Relaxed structures from a DFT study of an ordered monolayer of the phosphonic acid C11H25O3P (R-PO(OH)2 → RPO3H* + H*, R = undecyl, H* on a surface anion) on bare monoclinic WO3(001)

They can include metastable forms, forms that only their symmetry keeps from distorting, and reference structures, such as a clean host or a free molecule. Many lattices were held, and may come from another functional. Learned potentials proposed many of the starting structures, and made any amorphous part.

A slab (22 C, 50 H, 54 O, 2 P and 16 W atoms), relaxed in rev-vdW-DF2 with the first 32 atoms held:
144
Lattice="5.1873 5.2081 0 -5.2289 5.2081 0 0 0 54" pbc="T T F"
O -1.098 1.441 1.007
O -0.805 6.32 1
O -2.29 4.812 2.746
O 2.88 4.854 2.699
W -1.08 6.256 2.661
W 4.048 6.331 2.661
O -4.856 5.127 2.781
O -2.564 7.489 2.782
O 0.109 2.528 3.24
O 0.368 5.108 3.168
O 2.628 7.508 3.171
O 0.051 7.768 3.194
W 1.564 3.659 3.407
W -3.744 3.763 3.408
O 4.067 5.947 4.964
O -1.424 6.228 4.975
O 1.916 3.687 5.095
O -3.694 4.072 5.104
W -1.072 1.102 6.664
O 0.459 2.131 6.727
O -2.209 2.538 6.728
O 0.05 4.708 6.725
W -1.014 6.202 6.665
O 0.395 7.387 6.666
O 2.626 5.152 7.223
O -2.19 7.699 7.233
O -0.018 9.959 7.222
W 1.601 3.622 7.293
W -3.709 3.694 7.293
O -2.533 5.107 7.284
O -0.984 1.367 8.868
O -0.675 6.237 8.857
O 1.21 3.568 9.012
O 1.499 8.455 9
O 3.144 4.64 10.55
O -2.027 4.596 10.622
W -1.012 6.163 10.599
W 4.221 6.159 10.596
O -4.623 5.135 10.654
O -2.551 7.242 10.675
O 0.576 5.157 11.069
O 2.665 7.224 11.096
O 0.02 7.748 11.128
W 1.59 8.756 11.15
O 0.086 2.498 11.198
W 1.599 3.583 11.15
O 4.204 5.821 12.776
O -1.239 6.038 12.786
O 1.985 3.623 12.875
O -3.5 3.892 12.884
W -0.89 0.946 14.521
O 0.701 1.929 14.535
W -0.893 6.136 14.528
O 0.662 7.159 14.467
O -1.942 2.485 14.577
O 0.126 4.517 14.678
O -1.936 7.681 14.873
O 0.078 9.736 14.945
W 1.705 3.527 15.034
W -3.533 3.551 15.021
O 2.72 5.1 15.029
O -2.457 5.07 15.084
O -0.719 1.175 16.683
O -0.58 6.211 16.686
O 1.576 3.317 16.8
O 1.684 8.375 16.762
H -2.33 3.879 17.549
H 2.843 3.955 17.548
H -3.06 7.201 17.484
H 2.086 7.153 17.58
O 3.677 4.285 18.016
P -1.311 5.802 17.953
P 3.864 5.85 17.972
O -1.562 4.255 18.093
O -2.74 6.453 18.084
O 2.435 6.451 18.234
H -4.162 4.535 19.112
H 0.37 1.809 19.163
H 1.01 4.539 19.158
H 0.29 7.034 19.205
C -0.307 0.979 19.421
C -0.372 6.187 19.441
C -4.759 4.965 19.932
C 0.418 4.982 19.975
H -0.998 1.351 20.199
H -1.102 6.539 20.191
H -0.289 9.391 20.237
H -0.292 4.203 20.299
H -2.501 3.646 20.736
H 2.701 3.702 20.744
H -3.141 6.099 20.812
H 2.037 6.141 20.822
C -3.843 5.297 21.108
C 1.346 5.337 21.134
C -3.066 4.071 21.59
C 2.138 4.117 21.605
H 1.432 3.322 21.915
H -4.441 5.709 21.945
H 1.405 8.493 21.899
H 0.758 5.747 21.979
H -0.797 2.681 22.381
H -1.382 5.138 22.439
H 3.828 5.182 22.445
H -0.815 7.936 22.373
C -2.109 4.362 22.745
C 3.102 4.405 22.753
C -1.361 3.12 23.229
C -1.378 8.368 23.225
H -2.094 2.348 23.533
H -2.111 7.594 23.525
H -2.676 4.797 23.591
H 2.542 4.838 23.605
H 0.866 1.67 24.022
H 0.855 6.914 24.019
H 0.351 4.14 24.082
H 0.334 9.382 24.083
C -0.398 3.385 24.388
C -0.416 8.626 24.384
C 0.312 2.12 24.87
C 0.294 7.36 24.865
H -0.444 1.369 25.168
H -0.955 3.838 25.232
H -0.462 6.606 25.155
H -0.972 9.076 25.231
H 2.05 3.087 25.73
H -2.734 5.817 25.657
H 2.471 5.845 25.699
H 2.028 8.324 25.733
C 1.278 2.352 26.032
C 1.25 7.596 26.033
C -3.272 6.276 26.509
C 1.919 6.316 26.535
H -4.047 5.544 26.805
H 1.138 5.59 26.829
H 0.734 2.816 26.878
H 0.7 8.071 26.869
H -1.52 2.058 27.427
H -1.509 7.212 27.392
C -2.301 6.496 27.668
C 2.87 6.557 27.706
H -1.811 5.556 27.971
H 3.351 5.624 28.04
H -2.822 6.901 28.55
H 2.333 6.986 28.568

A slab (22 C, 50 H, 54 O, 2 P and 16 W atoms), relaxed in rev-vdW-DF2 with the first 32 atoms held:
144
Lattice="5.1873 5.2081 0 -5.2289 5.2081 0 0 0 54" pbc="T T F"
O -1.098 1.441 1.007
O -0.805 6.32 1
O -2.29 4.812 2.746
O 2.88 4.854 2.699
W -1.08 6.256 2.661
W 4.048 6.331 2.661
O -4.856 5.127 2.781
O -2.564 7.489 2.782
O 0.109 2.528 3.24
O 0.368 5.108 3.168
O 2.628 7.508 3.171
O 0.051 7.768 3.194
W 1.564 3.659 3.407
W -3.744 3.763 3.408
O 4.067 5.947 4.964
O -1.424 6.228 4.975
O 1.916 3.687 5.095
O -3.694 4.072 5.104
W -1.072 1.102 6.664
O 0.459 2.131 6.727
O -2.209 2.538 6.728
O 0.05 4.708 6.725
W -1.014 6.202 6.665
O 0.395 7.387 6.666
O 2.626 5.152 7.223
O -2.19 7.699 7.233
O -0.018 9.959 7.222
W 1.601 3.622 7.293
W -3.709 3.694 7.293
O -2.533 5.107 7.284
O -0.984 1.367 8.868
O -0.675 6.237 8.857
O 1.208 3.569 9.013
O 1.499 8.455 9
O 3.142 4.638 10.549
O -2.029 4.595 10.622
W -1.015 6.163 10.598
W 4.219 6.157 10.596
O -4.625 5.133 10.654
O -2.553 7.24 10.672
O 0.574 5.155 11.072
O 2.664 7.222 11.096
O 0.018 7.746 11.127
W 1.589 8.754 11.15
O 0.084 2.497 11.198
W 1.595 3.583 11.151
O 4.204 5.82 12.776
O -1.241 6.036 12.787
O 1.985 3.618 12.876
O -3.504 3.89 12.885
W -0.895 0.945 14.521
O 0.7 1.925 14.539
W -0.894 6.128 14.528
O 0.659 7.155 14.469
O -1.945 2.483 14.571
O 0.125 4.512 14.676
O -1.938 7.676 14.876
O 0.074 9.733 14.947
W -3.539 3.548 15.021
W 1.706 3.521 15.036
O 2.717 5.097 15.027
O -2.461 5.065 15.083
O -0.732 1.178 16.683
O -0.585 6.201 16.688
O 1.575 3.318 16.803
O 1.68 8.371 16.762
H -3.066 7.198 17.483
H -2.337 3.872 17.555
H 2.842 3.952 17.553
H 2.068 7.146 17.575
O 3.676 4.286 18.02
P -1.321 5.795 17.955
P 3.85 5.852 17.971
O -1.571 4.249 18.101
O -2.753 6.442 18.077
O 2.413 6.438 18.226
H -4.192 4.543 19.128
H 0.357 1.821 19.151
H 0.998 4.541 19.168
H 0.276 7.036 19.206
C -0.325 0.999 19.419
C -0.385 6.188 19.444
C -4.784 4.986 19.945
C 0.404 4.986 19.983
H -1.016 1.384 20.19
H -1.117 6.543 20.191
H -0.307 4.207 20.307
H -0.318 9.42 20.259
H -2.529 3.666 20.749
H 2.675 3.695 20.762
H -3.158 6.119 20.811
H 2.027 6.139 20.832
C -3.864 5.324 21.115
C 1.33 5.339 21.144
C -3.095 4.095 21.6
C 2.112 4.115 21.62
H 1.399 3.325 21.928
H 1.371 8.52 21.908
H -4.457 5.745 21.951
H 0.741 5.755 21.986
H -0.841 2.691 22.398
H -0.856 7.918 22.404
H -1.407 5.152 22.454
H 3.806 5.17 22.463
C -2.141 4.381 22.759
C 3.073 4.399 22.771
C -1.403 3.134 23.245
C -1.418 8.359 23.252
H -2.141 2.367 23.549
H -2.708 4.822 23.602
H 2.511 4.84 23.618
H -2.157 7.592 23.554
H 0.828 1.687 24.035
H 0.812 6.907 24.046
H 0.308 4.154 24.096
H 0.295 9.373 24.106
C -0.441 3.398 24.403
C -0.456 8.619 24.411
C 0.273 2.135 24.884
C 0.254 7.355 24.893
H -0.48 1.381 25.181
H -0.997 3.85 25.248
H -0.501 6.601 25.187
H -1.012 9.073 25.256
H 2.007 3.108 25.741
H -2.764 5.842 25.681
H 2.455 5.866 25.682
H 1.979 8.336 25.759
C 1.238 2.372 26.045
C 1.214 7.592 26.057
C -3.309 6.301 26.528
C 1.906 6.315 26.532
H -4.082 5.566 26.822
H 1.139 5.572 26.822
H 0.692 2.838 26.889
H 0.664 8.047 26.903
H -1.545 2.076 27.429
H -1.564 7.26 27.419
C -2.347 6.533 27.692
C 2.867 6.547 27.697
H -1.847 5.601 28
H 3.376 5.617 27.997
H -2.879 6.934 28.57
H 2.332 6.936 28.579

A slab (22 C, 50 H, 54 O, 2 P and 16 W atoms), relaxed in rev-vdW-DF2 with the first 32 atoms held:
144
Lattice="5.1873 5.2081 0 -5.2289 5.2081 0 0 0 54" pbc="T T F"
O -1.098 1.441 1.007
O -0.805 6.32 1
O -2.29 4.812 2.746
O 2.88 4.854 2.699
W -1.08 6.256 2.661
W 4.048 6.331 2.661
O -4.856 5.127 2.781
O -2.564 7.489 2.782
O 0.109 2.528 3.24
O 0.368 5.108 3.168
O 2.628 7.508 3.171
O 0.051 7.768 3.194
W 1.564 3.659 3.407
W -3.744 3.763 3.408
O 4.067 5.947 4.964
O -1.424 6.228 4.975
O 1.916 3.687 5.095
O -3.694 4.072 5.104
W -1.072 1.102 6.664
O 0.459 2.131 6.727
O -2.209 2.538 6.728
O 0.05 4.708 6.725
W -1.014 6.202 6.665
O 0.395 7.387 6.666
O 2.626 5.152 7.223
O -2.19 7.699 7.233
O -0.018 9.959 7.222
W 1.601 3.622 7.293
W -3.709 3.694 7.293
O -2.533 5.107 7.284
O -0.984 1.367 8.868
O -0.675 6.237 8.857
O 1.191 3.579 9.011
O 1.494 8.456 9
O 3.124 4.637 10.538
O -2.037 4.601 10.611
W 4.209 6.148 10.592
W -1.038 6.179 10.595
O -2.567 7.25 10.633
O -4.636 5.125 10.671
W 1.572 3.59 11.145
O 0.55 5.152 11.106
O 2.661 7.215 11.083
O 0.017 7.742 11.142
O 0.076 2.488 11.202
W 1.593 8.751 11.16
O 4.168 5.801 12.77
O -1.336 6.081 12.774
O 1.998 3.589 12.866
O -3.446 3.878 12.887
O 0.626 7.153 14.399
O 0.675 1.897 14.521
W 4.33 6.023 14.523
W -0.923 6.154 14.501
O 0.094 4.511 14.563
O -1.936 2.419 14.669
O 0.099 9.685 14.885
W 1.643 3.514 15.001
O 2.709 5.061 15.034
O -1.989 7.659 14.954
W -3.454 3.465 15.06
O -2.452 5.053 15.16
O -0.456 6.211 16.649
O -0.644 1.034 16.725
O 1.35 3.395 16.761
O 1.579 8.304 16.765
H -3.149 5.911 17.199
H -0.185 3.607 17.314
H 2.67 3.886 17.538
O -1.072 3.941 17.672
H 2.218 7.236 17.677
P -1.099 5.511 17.826
O 3.522 4.187 17.994
P 3.866 5.724 17.985
O -2.625 5.9 18.034
O 2.531 6.488 18.303
H 0.803 2.459 19
H 0.446 7.823 19.025
H -4.637 5.151 19.228
H 0.629 5.265 19.324
C -0.257 0.62 19.427
C -0.318 5.831 19.404
C 0.244 2.007 19.835
C -0.006 7.26 19.856
H -0.617 2.668 20.044
H -0.937 5.293 20.147
H -0.936 7.791 20.12
H 4.344 5.37 20.245
H -3.155 3.819 20.628
H 2.215 3.774 20.674
H -3.22 6.466 20.822
H 1.796 6.534 20.782
C 0.956 7.201 21.049
C 1.158 1.925 21.058
C 1.693 3.281 21.519
C 1.535 8.543 21.492
H 0.848 3.945 21.788
H 0.724 9.227 21.806
H 0.616 1.443 21.896
H 0.446 6.721 21.908
H -1.826 2.504 22.304
H -1.545 5.01 22.328
H 3.714 5.011 22.385
H -1.741 7.7 22.432
C -2.648 3.17 22.636
C 2.645 3.156 22.708
C -2.059 4.48 23.155
C 3.2 4.486 23.215
H 2.121 2.642 23.538
H 2.364 5.148 23.516
H -2.878 5.152 23.477
H 2.047 7.847 23.475
H 0.093 0.934 24.037
H -0.264 3.603 23.994
H 0.051 6.102 23.994
H -0.238 8.845 24.083
C -1.077 4.284 24.313
C 4.171 4.319 24.384
C -0.475 5.592 24.826
C -0.422 0.429 24.878
H -1.594 3.766 25.146
H -1.29 6.278 25.129
H 3.653 3.812 25.222
H 3.948 6.319 25.181
H 1.615 7.225 25.645
H 1.653 2.087 25.676
H 1.311 4.724 25.692
H -3.849 4.791 25.732
C 0.495 5.411 25.993
C -4.67 5.469 26.039
C 1.15 1.585 26.524
C 1.098 6.727 26.487
H 0.329 2.259 26.829
H -0.026 4.908 26.832
H 0.282 7.411 26.786
H 0.008 10.172 26.883
H 2.903 5.876 27.371
H -2.257 5.964 27.396
C 2.071 6.544 27.651
C -3.093 6.626 27.68
H 2.506 7.504 27.972
H -2.665 7.592 27.992
H 1.566 6.096 28.523
H -3.586 6.178 28.559

A slab (11 C, 25 H, 51 O, 1 P and 16 W atoms), relaxed in rev-vdW-DF2 with the first 32 atoms held:
104
Lattice="5.1873 5.2081 0 -5.2289 5.2081 0 0 0 54" pbc="T T F"
O -1.098 1.441 1.007
O -0.805 6.32 1
O -2.29 4.812 2.746
O 2.88 4.854 2.699
W -1.08 6.256 2.661
W 4.048 6.331 2.661
O -4.856 5.127 2.781
O -2.564 7.489 2.782
O 0.109 2.528 3.24
O 0.368 5.108 3.168
O 2.628 7.508 3.171
O 0.051 7.768 3.194
W 1.564 3.659 3.407
W -3.744 3.763 3.408
O 4.067 5.947 4.964
O -1.424 6.228 4.975
O 1.916 3.687 5.095
O -3.694 4.072 5.104
W -1.072 1.102 6.664
O 0.459 2.131 6.727
O -2.209 2.538 6.728
O 0.05 4.708 6.725
W -1.014 6.202 6.665
O 0.395 7.387 6.666
O 2.626 5.152 7.223
O -2.19 7.699 7.233
O -0.018 9.959 7.222
W 1.601 3.622 7.293
W -3.709 3.694 7.293
O -2.533 5.107 7.284
O -0.984 1.367 8.868
O -0.675 6.237 8.857
O 1.198 3.591 9.013
O 1.491 8.467 9.004
O -2.053 4.609 10.632
O 3.115 4.654 10.567
W -1.049 6.181 10.58
W 4.207 6.168 10.599
O -2.568 7.264 10.628
O -4.646 5.127 10.69
O 0.529 5.155 11.132
O 2.657 7.23 11.091
O 0.007 7.738 11.141
O 0.076 2.494 11.203
W 1.576 3.604 11.176
W 1.573 8.755 11.183
O 4.168 5.829 12.793
O -1.409 6.108 12.752
O 1.988 3.577 12.895
O -3.498 3.852 12.92
O 0.637 1.959 14.528
W -1 6.107 14.452
W 4.298 6.072 14.549
O 0.08 4.573 14.648
O 0.529 7.151 14.587
O -2.019 2.42 14.664
O 0.101 9.733 14.937
O 2.714 5.043 15.046
W 1.653 3.507 15.121
O -2.008 7.591 15.107
W 1.676 8.687 15.143
O -2.424 5.031 15.213
O -0.727 1.111 16.652
O 1.307 3.435 16.828
O 1.577 8.339 16.855
H -1.311 8.661 17.828
H 2.17 7.28 17.901
H 0.377 2.927 18.036
P -1.008 1.242 18.134
O 2.649 6.586 18.462
O -0.271 2.519 18.698
H -4.637 4.868 18.803
H -1.93 6.233 18.791
C -1.345 8.975 18.887
H 2.827 3.992 19.113
C 4.723 5.036 19.082
H 0.154 7.519 19.469
C -1.796 6.632 19.818
C -0.856 7.839 19.787
H -2.503 3.939 19.904
H 4.715 5.351 20.142
H -2.799 6.965 20.152
H -0.326 5.137 20.352
C -1.289 5.52 20.739
H -0.74 8.222 20.819
C -2.264 4.354 20.902
H 2.244 6.908 20.881
H -3.219 4.729 21.322
H -0.757 2.886 21.371
H 2.106 4.523 21.514
H -1.069 5.952 21.735
C -1.723 3.229 21.788
C 2.512 7.244 21.899
H 4.101 5.825 22.294
H 1.565 7.568 22.372
C 2.217 4.802 22.58
C 3.086 6.058 22.676
H -1.5 3.627 22.797
H 1.196 5.037 22.934
H -1.435 8.569 23.037
H 2.146 2.718 23.243
C 2.772 3.616 23.368
H 3.225 6.334 23.739
H 2.824 3.844 24.445

A slab (11 C, 25 H, 51 O, 1 P and 16 W atoms), relaxed in rev-vdW-DF2 with the first 32 atoms held:
104
Lattice="5.1873 5.2081 0 -5.2289 5.2081 0 0 0 54" pbc="T T F"
O -1.098 1.441 1.007
O -0.805 6.32 1
O -2.29 4.812 2.746
O 2.88 4.854 2.699
W -1.08 6.256 2.661
W 4.048 6.331 2.661
O -4.856 5.127 2.781
O -2.564 7.489 2.782
O 0.109 2.528 3.24
O 0.368 5.108 3.168
O 2.628 7.508 3.171
O 0.051 7.768 3.194
W 1.564 3.659 3.407
W -3.744 3.763 3.408
O 4.067 5.947 4.964
O -1.424 6.228 4.975
O 1.916 3.687 5.095
O -3.694 4.072 5.104
W -1.072 1.102 6.664
O 0.459 2.131 6.727
O -2.209 2.538 6.728
O 0.05 4.708 6.725
W -1.014 6.202 6.665
O 0.395 7.387 6.666
O 2.626 5.152 7.223
O -2.19 7.699 7.233
O -0.018 9.959 7.222
W 1.601 3.622 7.293
W -3.709 3.694 7.293
O -2.533 5.107 7.284
O -0.984 1.367 8.868
O -0.675 6.237 8.857
O 1.211 3.593 9.015
O 1.499 8.453 9.002
W -0.95 0.96 10.599
O -2.047 4.607 10.62
O 3.126 4.661 10.592
O -4.632 5.125 10.649
W -1.047 6.178 10.58
O -2.559 7.268 10.647
O 0.538 5.161 11.123
O 2.674 7.232 11.125
O 0.014 7.737 11.143
O 0.085 2.5 11.191
W 1.587 3.615 11.186
W 1.584 8.744 11.176
O 4.266 5.815 12.794
O -1.384 6.066 12.754
O 1.964 3.586 12.91
O -3.521 3.897 12.907
W -0.863 0.892 14.549
O -1.991 2.445 14.547
W -0.991 6.146 14.456
O 0.555 7.168 14.521
O 0.665 1.985 14.62
O 0.102 4.603 14.787
O 2.744 5.062 15.009
O 0.13 9.769 15.014
W -3.482 3.488 15.104
O -1.974 7.617 15.066
W 1.658 3.551 15.166
O -2.404 5.043 15.207
O -0.865 1.246 16.655
O 1.667 8.257 16.792
O 1.535 3.479 16.908
H 2.899 4.074 17.77
H -3.509 5.659 17.851
H 2.256 7.347 17.934
P 3.981 5.987 18.058
O 3.742 4.432 18.183
O 2.687 6.707 18.595
H -1.062 5.008 18.757
C -3.804 5.556 18.911
H 0.318 2.228 19.052
H -3.999 4.483 19.08
C 0.139 1.144 19.173
H -2.366 7.058 19.518
H 1.267 4.445 19.815
C -1.44 5.115 19.795
C -2.663 6.033 19.813
H -1.748 4.099 20.114
H -0.228 0.982 20.202
H 0.05 6.594 20.323
C -0.315 5.62 20.702
H 3.561 4.045 20.754
C 0.865 4.656 20.824
H -3.031 6.111 20.854
H 0.506 3.687 21.226
H 2.324 6.166 21.324
H 0.698 9.063 21.46
C 1.995 5.182 21.712
H -0.728 5.818 21.71
C 3.197 4.238 21.78
H 2.873 3.255 22.172
H -0.592 0.594 22.337
C 0.389 9.111 22.522
C 4.355 4.76 22.634
H 1.607 5.368 22.732
H 0.148 8.071 22.808
H -3.373 5.451 23.107
H -2.735 3.794 23.24
C -3.637 4.413 23.373
H 4.041 4.822 23.693
H -3.896 4.404 24.444

A slab (11 C, 25 H, 51 O, 1 P and 16 W atoms), relaxed in rev-vdW-DF2 with the first 32 atoms held:
104
Lattice="5.1873 5.2081 0 -5.2289 5.2081 0 0 0 54" pbc="T T F"
O -1.098 1.441 1.007
O -0.805 6.32 1
O -2.29 4.812 2.746
O 2.88 4.854 2.699
W -1.08 6.256 2.661
W 4.048 6.331 2.661
O -4.856 5.127 2.781
O -2.564 7.489 2.782
O 0.109 2.528 3.24
O 0.368 5.108 3.168
O 2.628 7.508 3.171
O 0.051 7.768 3.194
W 1.564 3.659 3.407
W -3.744 3.763 3.408
O 4.067 5.947 4.964
O -1.424 6.228 4.975
O 1.916 3.687 5.095
O -3.694 4.072 5.104
W -1.072 1.102 6.664
O 0.459 2.131 6.727
O -2.209 2.538 6.728
O 0.05 4.708 6.725
W -1.014 6.202 6.665
O 0.395 7.387 6.666
O 2.626 5.152 7.223
O -2.19 7.699 7.233
O -0.018 9.959 7.222
W 1.601 3.622 7.293
W -3.709 3.694 7.293
O -2.533 5.107 7.284
O -0.984 1.367 8.868
O -0.675 6.237 8.857
O 1.209 3.592 9.014
O 1.498 8.452 9.001
W -0.951 0.96 10.598
O -2.047 4.605 10.619
O 3.126 4.661 10.589
O -4.633 5.124 10.645
W -1.047 6.177 10.58
O -2.56 7.266 10.645
O 0.537 5.159 11.125
O 2.673 7.232 11.126
O 0.012 7.737 11.143
O 0.085 2.499 11.192
W 1.587 3.614 11.184
W 1.582 8.744 11.174
O 4.264 5.816 12.79
O -1.386 6.064 12.753
O 1.967 3.584 12.908
O -3.526 3.903 12.904
W -0.871 0.904 14.542
O -1.998 2.448 14.535
W -0.992 6.142 14.455
O 0.552 7.169 14.517
O 0.664 1.987 14.612
O 0.103 4.603 14.782
O 2.744 5.062 15.007
O 0.126 9.775 15.014
W -3.496 3.495 15.1
O -1.974 7.614 15.068
W 1.661 3.549 15.163
O -2.405 5.041 15.205
O -0.87 1.258 16.644
O 1.662 8.258 16.786
O 1.532 3.478 16.905
H 2.897 4.079 17.758
H -3.52 5.668 17.815
H 2.252 7.349 17.925
P 3.979 5.992 18.046
O 3.743 4.436 18.164
O 2.683 6.707 18.585
H -1.058 5.015 18.707
C -3.805 5.563 18.877
H 0.318 2.233 19.033
H -3.996 4.489 19.046
C 0.14 1.149 19.154
H -2.359 7.062 19.472
C -1.435 5.118 19.746
H 1.269 4.44 19.769
C -2.656 6.039 19.77
H -1.744 4.102 20.061
H -0.217 0.984 20.185
H 0.057 6.593 20.28
H 3.564 4.04 20.707
C -0.31 5.619 20.655
C 0.868 4.652 20.778
H -3.017 6.119 20.813
H 0.507 3.684 21.181
H 2.328 6.161 21.277
H 0.697 9.068 21.396
C 3.201 4.233 21.734
C 1.999 5.178 21.666
H -0.725 5.815 21.664
H 2.877 3.25 22.126
H -0.595 0.592 22.294
C 0.398 9.114 22.461
C 4.36 4.756 22.586
H 1.611 5.363 22.686
H 0.167 8.072 22.749
H -3.367 5.462 23.031
H -2.719 3.809 23.162
C -3.623 4.423 23.302
H 4.051 4.809 23.647
H -3.873 4.415 24.375
